Sr4CaCdN2Bi2 (P4/mmm)

This crystal was derived from Sr2CaNAs (Imma; itself a constructed crystal) by replacing As by Bi, then making a 1 + 1 superlattice of Ca and Cd (001) planes.

How was it computed?
The geometry is from r2SCAN (VASP, 520 eV cutoff) under symmetry constraints. Single-point runs followed with the hybrid revPBE0 (VASP). Values from PBEsol (GPAW) and the machine-learned potential PET-MAD-S 1.6 follow a separate relaxation.

Computing times, on virtual CPUs of a shared Intel Xeon server
Method | k-points | One run
r2SCAN (VASP) | 5×5×3 | not given
r2SCAN (GPAW) | 5×5×3 | 10 min on 8 CPUs
PBEsol (GPAW) | 5×5×3 | 5.3 min on 2 CPUs
TASK (VASP) | 5×5×3 | not given
SCAN (VASP) | 5×5×3 | not given
revPBE0 (VASP) | 3×3×2 | not given
PET-MAD-S 1.6 | n/a | under 1 s on 1 CPU
One run is the wall time to compute the 10-atom cell from scratch, at fixed geometry with those k-points, plus any analysis of its bands, orbitals and charges, which differs between methods.

Spin-orbit coupling is left out of the properties listed below, though the crystal holds Bi. revPBE0 is a global hybrid on revPBE. revPBE0 typically makes a semiconductor's gap 0.6 eV too wide. A review of the runs doubts the band gap from revPBE0 (VASP), as the run may have ended in a false, metastable or unconverged electronic or spin state.

What does the calculation predict?
Method | Band gap (eV) | Formation energy (eV/atom) | Volume per atom (Å³) | Bulk modulus (GPa)
r2SCAN | 0.00 | −0.952 | 26.23 | n/a
revPBE0 | 0.21 | n/a | n/a | n/a
PBEsol | 0.00 | −0.828 | 25.42 | n/a
PET-MAD-S 1.6 | n/a | −0.973 | 26.22 | 50

It has no band gap in r2SCAN. TASK in the program VASP disagrees on the band gap, giving 0.62 eV.

What is known of its stability?
At 0 K, PET-MAD-S 1.6 finds no imaginary vibration in a supercell of 40 atoms.

Where are the atoms?
The crystal is tetragonal (P4/mmm). Its primitive cell in extended XYZ format, in Å:
10
Lattice="5.3038 0 0 0 5.3038 0 0 0 9.3233" pbc="T T T"
N 0 0 0.07
N 0 0 4.592
Cd 0 0 2.331
Ca 0 0 6.992
Bi 2.652 2.652 2.331
Bi 2.652 2.652 6.992
Sr 0 2.652 0.142
Sr 0 2.652 4.52
Sr 2.652 0 0.142
Sr 2.652 0 4.52